Relaxed structures from a DFT study of these cases:
- Ga in place of one Si atom in the top plane of the Si-terminated tetragonal MoSi2(112) surface
- Ga in place of one Si atom 0.5 Å below the Si-terminated tetragonal MoSi2(112) surface
- Ga in place of one Si atom 2.5 Å below the Si-terminated tetragonal MoSi2(112) surface
- Ga in place of one Si atom 4.4 Å below the Si-terminated tetragonal MoSi2(112) surface

They can include metastable forms, forms that only their symmetry keeps from distorting, and reference structures, such as a clean host or a free molecule. Many lattices were held, and may come from another functional. Learned potentials proposed many of the starting structures, and made any amorphous part.

A slab (1 Ga, 20 Mo and 47 Si atoms), relaxed in rev-vdW-DF2 with the first 20 atoms held:
68
Lattice="9.0932 0 0 -4.5466 9.0856 0 0 0 24" pbc="T T F"
Si 2.273 3.452 5.5
Si 6.82 3.452 5.5
Si -2.273 7.995 5.5
Si 2.273 7.995 5.5
Si 0 2.289 6.172
Si 4.546 2.289 6.172
Si 0 6.832 6.172
Si 4.546 6.832 6.172
Mo 2.273 1.168 6.82
Mo 6.82 1.168 6.82
Mo -2.273 5.711 6.82
Mo 2.273 5.711 6.82
Si 0 0.047 7.468
Si 4.546 0.047 7.468
Si 0 4.59 7.468
Si 4.546 4.59 7.468
Si 2.273 3.426 8.141
Si 6.82 3.426 8.141
Si -2.273 7.969 8.141
Si 2.273 7.969 8.141
Mo 0.001 2.294 8.79
Mo 4.546 2.294 8.789
Mo 0 6.835 8.789
Mo 4.547 6.835 8.789
Si 2.273 1.164 9.404
Si 6.82 1.163 9.402
Si -2.274 5.704 9.402
Si 2.273 5.703 9.403
Si 0 0.009 10.099
Si 4.547 0.008 10.099
Si 0.001 4.549 10.101
Si 4.545 4.55 10.101
Mo 6.817 3.422 10.74
Mo -2.274 7.965 10.74
Mo 2.271 7.964 10.736
Mo 2.273 3.422 10.752
Si 0.001 2.304 11.44
Si 4.544 2.303 11.437
Si 0 6.843 11.43
Si 4.548 6.846 11.431
Si 2.272 1.143 12.082
Si 6.819 1.137 12.074
Si -2.276 5.684 12.075
Si 2.274 5.683 12.079
Mo -0.008 0.015 12.705
Mo 4.549 0.012 12.707
Mo -0.005 4.56 12.715
Mo 4.546 4.558 12.718
Si 2.263 3.405 13.33
Si 6.833 3.395 13.288
Si -2.267 7.943 13.297
Si 2.28 7.938 13.296
Si 0 2.289 14.244
Si 4.524 2.281 14.205
Si -0.017 6.831 14.203
Si 4.532 6.839 14.193
Mo 2.27 1.072 14.625
Mo 6.814 1.106 14.633
Mo -2.277 5.661 14.628
Mo 2.273 5.687 14.629
Si 4.496 0.024 15.31
Si 9.041 0.021 15.306
Si -0.028 4.571 15.322
Si 4.516 4.592 15.321
Si 6.653 3.336 15.738
Si -2.478 7.866 15.76
Si 2.061 7.88 15.762
Ga 2.211 3.288 15.951

A slab (1 Ga, 20 Mo and 47 Si atoms), relaxed in rev-vdW-DF2 with the first 20 atoms held:
68
Lattice="9.0932 0 0 -4.5466 9.0856 0 0 0 24" pbc="T T F"
Si 2.273 3.452 5.5
Si 6.82 3.452 5.5
Si -2.273 7.995 5.5
Si 2.273 7.995 5.5
Si 0 2.289 6.172
Si 4.546 2.289 6.172
Si 0 6.832 6.172
Si 4.546 6.832 6.172
Mo 2.273 1.168 6.82
Mo 6.82 1.168 6.82
Mo -2.273 5.711 6.82
Mo 2.273 5.711 6.82
Si 0 0.047 7.468
Si 4.546 0.047 7.468
Si 0 4.59 7.468
Si 4.546 4.59 7.468
Si 2.273 3.426 8.141
Si 6.82 3.426 8.141
Si -2.273 7.969 8.141
Si 2.273 7.969 8.141
Mo 0 2.295 8.79
Mo 4.547 2.293 8.79
Mo 0 6.834 8.792
Mo 4.547 6.835 8.792
Si 2.273 1.163 9.401
Si 6.819 1.162 9.401
Si -2.272 5.703 9.402
Si 2.272 5.703 9.403
Si -0.001 0.008 10.097
Si 4.547 0.006 10.097
Si 4.547 4.548 10.099
Si 0 4.552 10.12
Mo 2.273 3.422 10.745
Mo 6.816 3.422 10.746
Mo -2.277 7.965 10.74
Mo 2.274 7.965 10.741
Si 0.001 2.302 11.422
Si 4.549 2.304 11.431
Si 0.001 6.842 11.433
Si 4.549 6.843 11.429
Si 2.275 1.141 12.073
Si 6.815 1.144 12.075
Si -2.274 5.686 12.076
Si 2.272 5.688 12.081
Mo -0.004 0.025 12.708
Mo 4.544 0.012 12.705
Mo -0.003 4.558 12.726
Mo 4.542 4.556 12.722
Si 2.278 3.417 13.296
Si 6.837 3.416 13.31
Si -2.268 7.941 13.299
Si 2.28 7.945 13.3
Si -0.023 2.259 14.152
Si 4.527 2.271 14.18
Si -0.019 6.807 14.2
Si 4.526 6.841 14.194
Mo 2.275 1.103 14.629
Mo 6.807 1.106 14.631
Mo -2.319 5.677 14.619
Mo 2.309 5.675 14.629
Si 4.491 0.014 15.3
Si 9.032 0.031 15.311
Si 4.497 4.564 15.33
Ga -0.116 4.595 15.578
Si 2.019 3.329 15.712
Si 6.594 3.332 15.749
Si -2.509 7.877 15.768
Si 2.058 7.87 15.765

A slab (1 Ga, 20 Mo and 47 Si atoms), relaxed in rev-vdW-DF2 with the first 20 atoms held:
68
Lattice="9.0932 0 0 -4.5466 9.0856 0 0 0 24" pbc="T T F"
Si 2.273 3.452 5.5
Si 6.82 3.452 5.5
Si -2.273 7.995 5.5
Si 2.273 7.995 5.5
Si 0 2.289 6.172
Si 4.546 2.289 6.172
Si 0 6.832 6.172
Si 4.546 6.832 6.172
Mo 2.273 1.168 6.82
Mo 6.82 1.168 6.82
Mo -2.273 5.711 6.82
Mo 2.273 5.711 6.82
Si 0 0.047 7.468
Si 4.546 0.047 7.468
Si 0 4.59 7.468
Si 4.546 4.59 7.468
Si 2.273 3.426 8.141
Si 6.82 3.426 8.141
Si -2.273 7.969 8.141
Si 2.273 7.969 8.141
Mo -0.001 2.295 8.786
Mo 4.548 2.294 8.786
Mo 0.003 6.834 8.787
Mo 4.544 6.834 8.786
Si 2.273 1.16 9.404
Si 6.82 1.162 9.404
Si -2.273 5.704 9.403
Si 2.274 5.705 9.406
Si 0 0.008 10.101
Si 4.547 0.008 10.101
Si 0 4.553 10.102
Si 4.546 4.553 10.102
Mo 2.272 3.418 10.742
Mo 6.818 3.425 10.742
Mo -2.275 7.964 10.713
Mo 2.273 7.959 10.737
Si 0 2.301 11.429
Si 4.546 2.3 11.429
Si -0.007 6.853 11.441
Si 4.558 6.854 11.441
Si 2.273 1.129 12.09
Si 6.819 1.146 12.077
Si -2.274 5.666 12.088
Si 2.272 5.681 12.076
Mo 4.583 0.04 12.705
Mo 9.05 0.038 12.709
Mo 0.001 4.555 12.719
Mo 4.541 4.558 12.719
Si 2.277 3.394 13.301
Si 6.821 3.392 13.308
Ga -2.257 7.919 13.311
Si 2.281 7.942 13.295
Si -0.021 2.291 14.192
Si 4.531 2.289 14.202
Si -0.022 6.801 14.212
Si 4.513 6.806 14.199
Mo 2.271 5.648 14.641
Mo 2.266 1.138 14.662
Mo 6.814 1.109 14.651
Mo -2.279 5.598 14.678
Si 4.46 0.03 15.311
Si 9.024 0.051 15.316
Si -0.041 4.547 15.329
Si 4.489 4.546 15.324
Si 2.086 3.328 15.775
Si 6.622 3.305 15.787
Si -2.621 7.84 15.756
Si 1.972 7.861 15.75

A slab (1 Ga, 20 Mo and 47 Si atoms), relaxed in rev-vdW-DF2 with the first 20 atoms held:
68
Lattice="9.0932 0 0 -4.5466 9.0856 0 0 0 24" pbc="T T F"
Si 2.273 3.452 5.5
Si 6.82 3.452 5.5
Si -2.273 7.995 5.5
Si 2.273 7.995 5.5
Si 0 2.289 6.172
Si 4.546 2.289 6.172
Si 0 6.832 6.172
Si 4.546 6.832 6.172
Mo 2.273 1.168 6.82
Mo 6.82 1.168 6.82
Mo -2.273 5.711 6.82
Mo 2.273 5.711 6.82
Si 0 0.047 7.468
Si 4.546 0.047 7.468
Si 0 4.59 7.468
Si 4.546 4.59 7.468
Si 2.273 3.426 8.141
Si 6.82 3.426 8.141
Si -2.273 7.969 8.141
Si 2.273 7.969 8.141
Mo -0.001 2.295 8.785
Mo 4.548 2.295 8.785
Mo 0.003 6.834 8.785
Mo 4.545 6.834 8.785
Si 2.274 1.16 9.404
Si 6.821 1.162 9.404
Si -2.273 5.704 9.403
Si 2.273 5.706 9.405
Si 0.001 0.008 10.1
Si 4.547 0.008 10.1
Si 0.002 4.553 10.102
Si 4.548 4.553 10.101
Mo 2.274 3.418 10.741
Mo 6.822 3.425 10.741
Mo -2.272 7.964 10.712
Mo 2.273 7.959 10.737
Si 0.002 2.3 11.429
Si 4.548 2.301 11.428
Si -0.014 6.853 11.442
Si 4.552 6.854 11.44
Si 2.273 1.129 12.089
Si 6.822 1.146 12.077
Si -2.274 5.666 12.088
Si 2.275 5.682 12.075
Mo 4.59 0.039 12.707
Mo 9.057 0.04 12.704
Mo 0.002 4.558 12.72
Mo 4.542 4.556 12.715
Si 2.283 3.395 13.301
Si 6.832 3.391 13.307
Ga -2.292 7.919 13.312
Si 2.261 7.942 13.295
Si -0.01 2.289 14.201
Si 4.542 2.294 14.191
Si 0.032 6.806 14.202
Si 4.568 6.802 14.211
Mo 2.273 5.648 14.64
Mo 2.285 1.139 14.661
Mo 6.829 1.109 14.651
Mo -2.275 5.598 14.676
Si 0.086 0.03 15.308
Si 4.614 0.047 15.311
Si 4.499 4.542 15.32
Si -0.03 4.55 15.327
Si 2.087 3.327 15.775
Si 6.629 3.306 15.786
Si -1.924 7.84 15.759
Si 2.582 7.859 15.751

A slab (1 Ga, 20 Mo and 47 Si atoms), relaxed in rev-vdW-DF2 with the first 20 atoms held:
68
Lattice="9.0932 0 0 -4.5466 9.0856 0 0 0 24" pbc="T T F"
Si 2.273 3.452 5.5
Si 6.82 3.452 5.5
Si -2.273 7.995 5.5
Si 2.273 7.995 5.5
Si 0 2.289 6.172
Si 4.546 2.289 6.172
Si 0 6.832 6.172
Si 4.546 6.832 6.172
Mo 2.273 1.168 6.82
Mo 6.82 1.168 6.82
Mo -2.273 5.711 6.82
Mo 2.273 5.711 6.82
Si 0 0.047 7.468
Si 4.546 0.047 7.468
Si 0 4.59 7.468
Si 4.546 4.59 7.468
Si 2.273 3.426 8.141
Si 6.82 3.426 8.141
Si -2.273 7.969 8.141
Si 2.273 7.969 8.141
Mo 0 2.299 8.744
Mo 4.547 2.288 8.78
Mo 0 6.833 8.79
Mo 4.547 6.838 8.786
Si 2.262 1.17 9.412
Si 6.831 1.17 9.412
Si -2.272 5.703 9.404
Si 2.272 5.703 9.404
Si 0 0.001 10.101
Si 4.547 0.009 10.098
Si 0 4.533 10.111
Si 4.546 4.553 10.099
Mo 2.306 3.441 10.734
Mo 6.784 3.441 10.735
Mo -2.274 7.964 10.743
Mo 2.27 7.964 10.744
Si 4.548 2.301 11.432
Si 0.001 6.844 11.429
Si 4.548 6.838 11.43
Ga 0.001 2.277 11.456
Si 2.276 1.133 12.086
Si 6.814 1.133 12.087
Si -2.277 5.684 12.079
Si 2.274 5.684 12.08
Mo 4.543 0.014 12.726
Mo -0.003 4.603 12.747
Mo 4.543 4.557 12.73
Mo 4.542 9.056 12.751
Si 2.267 3.4 13.288
Si 6.839 3.4 13.29
Si -2.268 7.938 13.303
Si 2.281 7.938 13.303
Si -0.024 2.285 14.225
Si 4.522 2.289 14.194
Si -0.025 6.821 14.184
Si 4.522 6.822 14.193
Mo 2.272 1.104 14.646
Mo 6.811 1.104 14.648
Mo -2.279 5.647 14.649
Mo 2.269 5.645 14.65
Si 4.483 0.029 15.331
Si 9.028 0.023 15.349
Si -0.061 4.574 15.346
Si 4.485 4.571 15.331
Si 2.025 3.313 15.754
Si 6.561 3.313 15.754
Si -2.533 7.856 15.763
Si 1.999 7.851 15.759
